Relaxed surfaces of FeNiSi (Pnma)

Miller indices refer to the conventional cell with roughly a = 5.0 Å, b = 3.7 Å, c = 7.1 Å. A slab's termination, or an adsorbate's site, needn't be the most stable one. Unless it was free, the lattice is the bulk crystal's, which may come from another functional.

A (210) slab with H added as an adsorbate (16 Fe, 1 H, 16 Ni and 16 Si atoms, net moment 0.3 μB), relaxed in RPBE with the first 24 atoms held:
49
Lattice="6.9721 0 0 0 9.1492 0 0 0 21.7534" pbc="T T F"
Si 4.355 0.181 5.759
Si 6.103 4.755 5.76
Fe 5.672 2.379 6.042
Fe 4.786 6.953 6.042
Ni 3.905 4.353 6.205
Ni 6.553 8.927 6.205
Ni 3.12 1.99 6.386
Ni 0.366 6.565 6.386
Si 0.91 1.603 6.644
Si 2.576 6.177 6.644
Fe 1.249 4.015 6.72
Fe 2.237 8.59 6.72
Si 4.319 3.021 8.03
Si 6.139 7.596 8.03
Fe 4.782 0.63 8.159
Fe 5.676 5.205 8.159
Ni 6.565 2.659 8.406
Ni 3.893 7.234 8.406
Ni 0.444 0.272 8.572
Ni 3.042 4.846 8.572
Fe 2.192 2.308 8.888
Fe 1.294 6.883 8.888
Si 0.832 4.495 9.05
Si 2.654 9.07 9.05
Si 6.131 1.301 10.194
Si 4.318 5.881 10.229
Fe 4.78 3.49 10.363
Fe 5.677 8.071 10.357
Ni 3.915 0.966 10.67
Ni 6.528 5.525 10.672
Ni 0.401 3.13 10.84
Ni 3.078 7.712 10.858
Fe 1.28 0.584 11.093
Fe 2.171 5.183 11.098
Si 2.643 2.793 11.211
Si 0.822 7.351 11.238
Fe 5.728 1.764 12.519
Si 6.053 4.181 12.587
Fe 4.736 6.38 12.579
Si 4.375 8.798 12.589
Ni 3.845 3.817 12.854
Ni 6.579 8.375 12.929
Ni 3.052 1.467 13.039
Ni 0.401 6.007 13.078
Fe 1.292 3.432 13.203
Fe 2.186 8.015 13.215
Si 0.86 1.054 13.494
Si 2.619 5.628 13.484
H 6.111 6.947 13.718

A (210) slab with H added as an adsorbate (16 Fe, 1 H, 16 Ni and 16 Si atoms), relaxed in RPBE with the first 24 atoms held:
49
Lattice="6.9721 0 0 0 9.1492 0 0 0 21.7534" pbc="T T F"
Si 4.355 0.181 5.759
Si 6.103 4.755 5.76
Fe 5.672 2.379 6.042
Fe 4.786 6.953 6.042
Ni 3.905 4.353 6.205
Ni 6.553 8.927 6.205
Ni 3.12 1.99 6.386
Ni 0.366 6.565 6.386
Si 0.91 1.603 6.644
Si 2.576 6.177 6.644
Fe 1.249 4.015 6.72
Fe 2.237 8.59 6.72
Si 4.319 3.021 8.03
Si 6.139 7.596 8.03
Fe 4.782 0.63 8.159
Fe 5.676 5.205 8.159
Ni 6.565 2.659 8.406
Ni 3.893 7.234 8.406
Ni 0.444 0.272 8.572
Ni 3.042 4.846 8.572
Fe 2.192 2.308 8.888
Fe 1.294 6.883 8.888
Si 0.832 4.495 9.05
Si 2.654 9.07 9.05
Si 6.135 1.304 10.207
Si 4.323 5.875 10.198
Fe 4.776 3.491 10.378
Fe 5.674 8.063 10.363
Ni 3.92 0.953 10.697
Ni 6.533 5.527 10.68
Ni 3.076 7.706 10.847
Ni 0.405 3.141 10.851
Fe 1.296 0.597 11.09
Fe 2.195 5.163 11.08
Si 2.651 2.784 11.211
Si 0.834 7.351 11.219
Fe 5.749 1.772 12.53
Fe 4.738 6.343 12.518
Si 6.079 4.187 12.621
Si 4.381 8.769 12.61
Ni 3.85 3.826 12.909
Ni 6.582 8.349 12.861
Ni 0.429 6.01 13.046
Ni 3.055 1.457 13.087
Fe 1.312 3.382 13.218
Fe 2.168 8.037 13.206
Si 2.628 5.683 13.448
Si 0.841 1.003 13.476
H 3.004 2.876 14.001

A (210) slab with CH3 added as an adsorbate (1 C, 16 Fe, 3 H, 16 Ni and 16 Si atoms, net moment 0.2 μB), relaxed in RPBE with the first 24 atoms held:
52
Lattice="6.9721 0 0 0 9.1492 0 0 0 21.7534" pbc="T T F"
Si 4.355 0.181 5.759
Si 6.103 4.755 5.76
Fe 5.672 2.379 6.042
Fe 4.786 6.953 6.042
Ni 3.905 4.353 6.205
Ni 6.553 8.927 6.205
Ni 3.12 1.99 6.386
Ni 0.366 6.565 6.386
Si 0.91 1.603 6.644
Si 2.576 6.177 6.644
Fe 1.249 4.015 6.72
Fe 2.237 8.59 6.72
Si 4.319 3.021 8.03
Si 6.139 7.596 8.03
Fe 4.782 0.63 8.159
Fe 5.676 5.205 8.159
Ni 6.565 2.659 8.406
Ni 3.893 7.234 8.406
Ni 0.444 0.272 8.572
Ni 3.042 4.846 8.572
Fe 2.192 2.308 8.888
Fe 1.294 6.883 8.888
Si 0.832 4.495 9.05
Si 2.654 9.07 9.05
Si 6.133 1.36 10.23
Si 4.316 5.937 10.221
Fe 5.645 8.178 10.332
Fe 4.778 3.614 10.372
Ni 3.902 1.069 10.636
Ni 6.544 5.64 10.602
Ni 0.381 3.187 10.919
Ni 3.095 7.759 10.908
Fe 1.336 0.654 11.01
Fe 2.165 5.206 11.024
Si 2.659 2.904 11.199
Si 0.815 7.482 11.165
Fe 5.541 2.129 12.51
Fe 4.886 6.694 12.509
Si 6.075 4.47 12.579
Si 4.347 9.052 12.609
Ni 6.563 8.688 12.76
Ni 3.843 4.131 12.891
Ni 0.412 6.303 13.03
Ni 3.034 1.784 13.15
Fe 2.067 8.484 13.12
Si 0.741 1.475 13.164
Fe 1.381 3.827 13.178
Si 2.663 6.149 13.15
C 3.004 3.245 14.741
H 3.828 3.896 15.085
H 3.187 2.243 15.188
H 2.081 3.618 15.237

A (210) slab with CH3 added as an adsorbate (1 C, 16 Fe, 3 H, 16 Ni and 16 Si atoms, net moment 0.4 μB), relaxed in RPBE with the first 24 atoms held:
52
Lattice="6.9721 0 0 0 9.1492 0 0 0 21.7534" pbc="T T F"
Si 4.355 0.181 5.759
Si 6.103 4.755 5.76
Fe 5.672 2.379 6.042
Fe 4.786 6.953 6.042
Ni 3.905 4.353 6.205
Ni 6.553 8.927 6.205
Ni 3.12 1.99 6.386
Ni 0.366 6.565 6.386
Si 0.91 1.603 6.644
Si 2.576 6.177 6.644
Fe 1.249 4.015 6.72
Fe 2.237 8.59 6.72
Si 4.319 3.021 8.03
Si 6.139 7.596 8.03
Fe 4.782 0.63 8.159
Fe 5.676 5.205 8.159
Ni 6.565 2.659 8.406
Ni 3.893 7.234 8.406
Ni 0.444 0.272 8.572
Ni 3.042 4.846 8.572
Fe 2.192 2.308 8.888
Fe 1.294 6.883 8.888
Si 0.832 4.495 9.05
Si 2.654 9.07 9.05
Si 6.154 1.362 10.237
Si 4.306 5.946 10.238
Fe 4.811 3.615 10.33
Fe 5.655 8.184 10.323
Ni 3.919 1.073 10.606
Ni 6.545 5.662 10.602
Ni 0.385 3.199 10.919
Fe 1.354 0.683 11.002
Fe 2.138 5.249 11.01
Ni 3.097 7.78 10.959
Si 2.678 2.93 11.174
Si 0.828 7.525 11.184
Fe 5.515 2.162 12.513
Fe 4.959 6.728 12.5
Si 6.094 4.499 12.589
Si 4.374 9.056 12.585
Ni 3.867 4.177 12.77
Ni 6.62 8.769 12.766
Ni 3.044 1.758 13.042
Ni 0.45 6.342 13.04
Si 0.774 1.592 13.143
Fe 1.407 3.928 13.133
Si 2.723 6.132 13.178
Fe 2.131 8.471 13.355
C 2.392 8.658 15.371
H 2.518 0.547 15.699
H 3.251 8.06 15.699
H 1.462 8.249 15.794

A (210) slab (16 Fe, 16 Ni and 16 Si atoms), relaxed in RPBE with the first 24 atoms held:
48
Lattice="6.9721 0 0 0 9.1492 0 0 0 21.7534" pbc="T T F"
Si 4.355 0.181 5.759
Si 6.103 4.755 5.76
Fe 5.672 2.379 6.042
Fe 4.786 6.953 6.042
Ni 3.905 4.353 6.205
Ni 6.553 8.927 6.205
Ni 3.12 1.99 6.386
Ni 0.366 6.565 6.386
Si 0.91 1.603 6.644
Si 2.576 6.177 6.644
Fe 1.249 4.015 6.72
Fe 2.237 8.59 6.72
Si 4.319 3.021 8.03
Si 6.139 7.596 8.03
Fe 4.782 0.63 8.159
Fe 5.676 5.205 8.159
Ni 6.565 2.659 8.406
Ni 3.893 7.234 8.406
Ni 0.444 0.272 8.572
Ni 3.042 4.846 8.572
Fe 2.192 2.308 8.888
Fe 1.294 6.883 8.888
Si 0.832 4.495 9.05
Si 2.654 9.07 9.05
Si 6.139 1.299 10.202
Si 4.32 5.874 10.201
Fe 4.778 3.484 10.367
Fe 5.68 8.059 10.368
Ni 3.931 0.945 10.685
Ni 6.527 5.52 10.684
Ni 0.407 3.133 10.847
Ni 3.08 7.708 10.847
Fe 1.291 0.589 11.094
Fe 2.195 5.163 11.094
Si 2.651 2.769 11.227
Si 0.835 7.344 11.226
Fe 5.732 1.764 12.538
Fe 4.728 6.34 12.537
Si 6.063 4.18 12.611
Si 4.396 8.754 12.611
Ni 3.853 3.793 12.873
Ni 6.606 8.368 12.872
Ni 0.418 6.006 13.049
Ni 3.069 1.431 13.05
Fe 1.298 3.4 13.215
Fe 2.187 7.974 13.214
Si 0.875 1.024 13.496
Si 2.613 5.598 13.495
